Relaxed crystal structures

Cs2WSe2S2 (Pnma), relaxed in r2SCAN:
{"group": "Pnma", "cell": {"a": 10.372, "b": 7.497, "c": 13.105}, "sites": [["W", "4c", 0.2503, 0.25, 0.4311], ["Cs", "4c", 0.6682, 0.25, 0.3849], ["Cs", "4c", 0.9585, 0.25, 0.6656], ["S", "4c", 0.043, 0.25, 0.3964], ["S", "4c", 0.2813, 0.25, 0.5961], ["Se", "8d", 0.3464, 0.999, 0.3607]]}

Ag7AsSe2S4 (P213), relaxed in r2SCAN:
{"group": "P2_13", "cell": {"a": 10.647}, "sites": [["As", "4a", 0.4968, 0.4968, 0.4968], ["S", "4a", 0.617, 0.617, 0.617], ["S", "12b", 0.6185, 0.3904, 0.3694], ["Se", "4a", 0.9597, 0.9597, 0.9597], ["Se", "4a", 0.2322, 0.2322, 0.2322], ["Ag", "4a", 0.0954, 0.0954, 0.0954], ["Ag", "12b", 0.0134, 0.3525, 0.3193], ["Ag", "12b", 0.4792, 0.2368, 0.2537]]}

Rb2Hg3Se2S2 (Pbcn), relaxed in r2SCAN:
{"group": "Pbcn", "cell": {"a": 11.388, "b": 6.629, "c": 14.323}, "sites": [["Rb", "8d", 0.1209, 0.2292, 0.0088], ["Hg", "4c", 0, 0.4481, 0.25], ["Hg", "8d", 0.1543, -0.0749, 0.2424], ["S", "8d", 0.1208, 0.6645, 0.1318], ["Se", "8d", 0.14, 0.2073, 0.3553]]}

Bi4Ge3Se6S6 (R3c), relaxed in r2SCAN:
{"group": "R3c", "cell": {"a": 20.318, "c": 8.254}, "sites": [["Bi", "6a", 0, 0, 0], ["Bi", "18b", 0.0283, 0.2496, 0.0958], ["Ge", "18b", 0.2032, 0.1885, 0.0966], ["S", "18b", 0.1522, 0.3832, 0.092], ["Se", "18b", 0.1281, 0.0623, 0.1999], ["Se", "18b", 0.1195, 0.2069, 0.9279], ["S", "18b", 0.3959, 0.059, 0.1211]]}

Ge3Sb4Se9S3 (R3c), relaxed in r2SCAN:
{"group": "R3c", "cell": {"a": 20.455, "c": 8.46}, "sites": [["Sb", "6a", 0, 0, 0.012], ["Sb", "18b", 0.0428, 0.2593, 0.0701], ["Ge", "18b", 0.1996, 0.1863, 0.0814], ["S", "18b", 0.1574, 0.3868, 0.0834], ["Se", "18b", 0.1243, 0.0622, 0.1863], ["Se", "18b", 0.1222, 0.2115, 0.9122], ["Se", "18b", 0.3956, 0.0555, 0.115]]}

LaBi3Ge3Se3S9 (R3c), relaxed in r2SCAN:
{"group": "R3c", "cell": {"a": 19.844, "c": 8.275}, "sites": [["La", "6a", 0, 0, -0.0187], ["Bi", "18b", 0.028, 0.2445, 0.165], ["Ge", "18b", 0.1973, 0.1816, 0.1447], ["S", "18b", 0.1541, 0.3836, 0.1431], ["S", "18b", 0.1236, 0.0594, 0.2296], ["S", "18b", 0.1134, 0.1974, 0.991], ["Se", "18b", 0.3979, 0.0566, 0.1824]]}

LaBi3Sn3Se3S9 (R3c), relaxed in r2SCAN:
{"group": "R3c", "cell": {"a": 20.415, "c": 8.4}, "sites": [["La", "6a", 0, 0, 0.9816], ["Bi", "18b", 0.0328, 0.2468, 0.1573], ["Sn", "18b", 0.1981, 0.1827, 0.1486], ["S", "18b", 0.154, 0.3798, 0.132], ["S", "18b", 0.1191, 0.0531, 0.2304], ["S", "18b", 0.1077, 0.1956, 0.9815], ["Se", "18b", 0.3935, 0.0496, 0.1947]]}

LaBi3Ge3Se9S3 (R3c), relaxed in r2SCAN:
{"group": "R3c", "cell": {"a": 20.24, "c": 8.415}, "sites": [["La", "6a", 0, 0, 0.9861], ["Bi", "18b", 0.0222, 0.242, 0.1609], ["Ge", "18b", 0.1964, 0.18, 0.1515], ["Se", "18b", 0.157, 0.3804, 0.1451], ["S", "18b", 0.1224, 0.0601, 0.2347], ["Se", "18b", 0.1106, 0.1954, 0.984], ["Se", "18b", 0.3977, 0.0567, 0.1802]]}

YBi3Ge3Se9S3 (R3c), relaxed in r2SCAN:
{"group": "R3c", "cell": {"a": 20.164, "c": 8.246}, "sites": [["Y", "6a", 0, 0, 0.9859], ["Bi", "18b", 0.0238, 0.2433, 0.1681], ["Ge", "18b", 0.1939, 0.1775, 0.1528], ["Se", "18b", 0.1594, 0.3823, 0.1438], ["S", "18b", 0.1159, 0.056, 0.2313], ["Se", "18b", 0.1087, 0.1942, 0.9823], ["Se", "18b", 0.3984, 0.0568, 0.1803]]}

LaGe3Sb3Se9S3 (R3c), relaxed in r2SCAN:
{"group": "R3c", "cell": {"a": 20.305, "c": 8.422}, "sites": [["La", "6a", 0, 0, 0.9863], ["Sb", "18b", 0.0361, 0.2509, 0.1398], ["Ge", "18b", 0.1962, 0.1796, 0.1561], ["Se", "18b", 0.1622, 0.3827, 0.1496], ["S", "18b", 0.1205, 0.0605, 0.2343], ["Se", "18b", 0.1143, 0.199, 0.9814], ["Se", "18b", 0.3954, 0.0582, 0.1806]]}

LaBi3Ge3Se9S3 (R3c), relaxed in r2SCAN:
{"group": "R3c", "cell": {"a": 18.819, "c": 11.048}, "sites": [["La", "6a", 0, 0, 0.0446], ["Bi", "18b", 0.9021, 0.3014, 0.6221], ["Ge", "18b", 0.2082, 0.1668, 0.4137], ["S", "18b", 0.0856, 0.108, 0.3348], ["Se", "18b", 0.974, 0.4575, 0.7237], ["Se", "18b", 0.3545, 0.9636, 0.4741], ["Se", "18b", 0.6308, 0.4697, 0.4524]]}

LaBi3Ge3Se9S3 (R3c), relaxed in r2SCAN:
{"group": "R3c", "cell": {"a": 20.458, "c": 8.39}, "sites": [["La", "6a", 0, 0, 0.9843], ["Bi", "18b", 0.0293, 0.2496, 0.165], ["Ge", "18b", 0.2015, 0.1852, 0.1476], ["S", "18b", 0.1513, 0.3834, 0.1446], ["Se", "18b", 0.1267, 0.0587, 0.2337], ["Se", "18b", 0.1141, 0.2004, 0.9863], ["Se", "18b", 0.3981, 0.0545, 0.1846]]}

LaBi3Ge3Se3S9 (Cc), relaxed in r2SCAN:
{"group": "Cc", "cell": {"a": 12.774, "b": 19.984, "c": 8.421, "beta": 116.39}, "sites": [["La", "4a", -0.0009, 0.0013, 0.0021], ["Bi", "4a", 0.0623, 0.2355, 0.8955], ["Bi", "4a", 0.2017, 0.3639, 0.5786], ["Bi", "4a", 0.3676, 0.0882, 0.5845], ["Ge", "4a", 0.0315, 0.1886, 0.3704], ["Ge", "4a", 0.2031, 0.4179, 0.1598], ["Ge", "4a", 0.2673, 0.1049, 0.0078], ["Se", "4a", 0.0059, 0.2758, 0.1654], ["S", "4a", 0.0772, 0.4674, 0.2365], ["Se", "4a", 0.0965, 0.3707, 0.874], ["S", "4a", 0.1658, 0.2312, 0.623], ["S", "4a", 0.2629, 0.1984, 0.1474], ["S", "4a", 0.2925, 0.019, 0.1916], ["S", "4a", 0.3298, 0.3594, 0.3918], ["S", "4a", 0.3757, 0.3452, 0.9008], ["Se", "4a", 0.4112, 0.1311, 0.9173], ["S", "4a", 0.0848, 0.09, 0.8023], ["S", "4a", 0.0999, 0.0913, 0.3241], ["S", "4a", 0.3156, 0.4999, 0.1383]]}
